Relaxed structures from a DFT study of SiF4 adsorbed on a free monolayer of MoS2

They can include metastable forms and reference structures, such as a clean host or a free molecule. Learned potentials proposed many of the starting structures, and made any amorphous part.

A slab (F4Mo16S32Si), relaxed in r2SCAN+rVV10 with the first atom held:
53
Lattice="12.6927 0 0 -6.3464 10.9922 0 0 0 20" pbc="T T F"
S 1.587 0.916 5
S 4.762 0.916 5
S 7.934 0.916 5.002
S 11.106 0.916 5.001
S 0.001 3.666 5.001
S 3.174 3.666 5
S 6.348 3.665 5.001
S 9.521 3.664 5.002
S -1.585 6.413 5.002
S 1.588 6.413 5.003
S 4.76 6.413 5.002
S 7.934 6.412 5.002
S -3.171 9.16 5.001
S 0.002 9.161 5.003
S 3.174 9.161 5.003
S 6.346 9.16 5.001
Mo -0.001 1.834 6.555
Mo 3.177 1.834 6.554
Mo 6.348 1.832 6.557
Mo 9.521 1.832 6.557
Mo -1.585 4.581 6.557
Mo 1.588 4.58 6.558
Mo 4.761 4.581 6.557
Mo 7.934 4.58 6.557
Mo -3.172 7.329 6.557
Mo 0.001 7.329 6.558
Mo 3.175 7.329 6.559
Mo 6.347 7.329 6.557
Mo -4.758 10.073 6.555
Mo -1.586 10.077 6.558
Mo 1.588 10.077 6.559
Mo 4.761 10.077 6.558
S 1.588 0.917 8.099
S 4.761 0.918 8.112
S 7.934 0.917 8.113
S 11.107 0.918 8.113
S 0 3.664 8.113
S 3.175 3.664 8.112
S 6.347 3.664 8.112
S 9.521 3.664 8.113
S -1.586 6.412 8.113
S 1.588 6.412 8.114
S 4.761 6.412 8.113
S 7.934 6.413 8.113
S -3.172 9.16 8.113
S 0.001 9.161 8.114
S 3.175 9.161 8.114
S 6.348 9.16 8.113
F 2.91 0.205 11.048
F 1.63 2.421 11.048
F 0.351 0.204 11.069
Si 1.634 0.946 11.56
F 1.648 0.954 13.12

A slab (F4Mo16S32Si), relaxed in r2SCAN+rVV10 with the first atom held:
53
Lattice="12.6927 0 0 -6.3464 10.9922 0 0 0 20" pbc="T T F"
S 1.587 0.916 5
S 4.762 0.916 5
S 7.935 0.915 5.002
S 11.108 0.915 5.003
S 0.002 3.663 5.002
S 3.175 3.663 5.002
S 6.348 3.663 5.002
S 9.521 3.663 5.003
S -1.584 6.41 5
S 1.589 6.411 5.002
S 4.762 6.411 5.002
S 7.934 6.41 5
S -3.171 9.159 5
S 0.004 9.159 5
S 3.175 9.159 5.002
S 6.347 9.159 5
Mo 0.002 1.831 6.557
Mo 3.175 1.83 6.556
Mo 6.348 1.831 6.557
Mo 9.521 1.831 6.558
Mo -1.584 4.579 6.557
Mo 1.588 4.579 6.557
Mo 4.762 4.579 6.557
Mo 7.935 4.579 6.558
Mo -3.171 7.324 6.554
Mo 0.002 7.327 6.556
Mo 3.175 7.327 6.557
Mo 6.349 7.327 6.556
Mo -4.76 10.076 6.554
Mo -1.582 10.076 6.554
Mo 1.589 10.075 6.557
Mo 4.762 10.075 6.558
S 1.589 0.914 8.112
S 4.761 0.914 8.112
S 7.934 0.915 8.113
S 11.108 0.915 8.113
S 0.002 3.663 8.113
S 3.175 3.662 8.112
S 6.348 3.663 8.113
S 9.521 3.663 8.113
S -1.585 6.412 8.112
S 1.588 6.411 8.112
S 4.762 6.411 8.112
S 7.935 6.412 8.112
S -3.171 9.159 8.099
S 0.001 9.159 8.112
S 3.175 9.159 8.113
S 6.349 9.159 8.113
F -1.853 9.907 11.035
F -3.124 7.686 11.053
F -4.411 9.898 11.07
Si -3.123 9.164 11.557
F -3.101 9.165 13.117
